Relaxed surfaces of SnGeO3 (R-3)

Miller indices refer to the conventional cell with roughly a = 5.0 Å, c = 20.3 Å. A slab's termination, or an adsorbate's site, needn't be the most stable one. Unless it was free, the lattice is the bulk crystal's, which may come from another functional.

A (0001) slab (4 Ge, 12 O and 4 Sn atoms), relaxed in r2SCAN+rVV10:
20
Lattice="4.9031 0 0 -2.4515 4.2462 0 0 0 25.4875" pbc="T T F"
Sn 0 0 7.033
O -0.89 1.543 8.2
O 1.56 2.703 8.2
O -0.67 4.246 8.2
Ge 2.452 1.415 9.244
Ge 0 2.831 9.246
O 3.123 0.001 10.288
O 0.892 1.541 10.288
O 3.341 2.703 10.288
Sn 0 0 11.456
Sn 0 2.831 14.032
O 1.563 0.127 15.199
O 4.012 1.29 15.199
O 1.781 2.829 15.199
Ge 0 0 16.242
Ge 2.452 1.415 16.244
O 3.343 0.127 17.287
O 0.89 1.288 17.287
O 3.121 2.831 17.287
Sn 0 2.831 18.455

A (0001) slab (6 Ge, 18 O and 6 Sn atoms), relaxed in r2SCAN+rVV10 with the first 10 atoms held:
30
Lattice="4.9031 0 0 -2.4515 4.2462 0 0 0 32.3051" pbc="T T F"
Sn 0 2.831 13.958
O 1.564 0.128 15.116
O 4.01 1.29 15.116
O 1.781 2.828 15.116
Ge 0 0 16.15
Ge 2.452 1.415 16.155
O 3.344 0.125 17.189
O 0.888 1.287 17.189
O 3.123 2.834 17.189
Sn 0 2.831 18.348
Sn 0 0 6.97
O -0.89 1.542 8.139
O 1.561 2.704 8.139
O -0.671 4.246 8.139
Ge 2.452 1.415 9.182
Ge 0 2.831 9.184
O 3.123 0.002 10.226
O 0.892 1.541 10.226
O 3.34 2.704 10.226
Sn 0 0 11.394
Sn 2.452 1.415 20.911
O -0.671 1.414 22.079
O 1.563 2.958 22.079
O -0.892 4.121 22.079
Ge 0 0 23.123
Ge 0 2.831 23.121
O 0.671 1.416 24.166
O -1.561 2.957 24.166
O 0.89 4.119 24.166
Sn 2.452 1.415 25.335
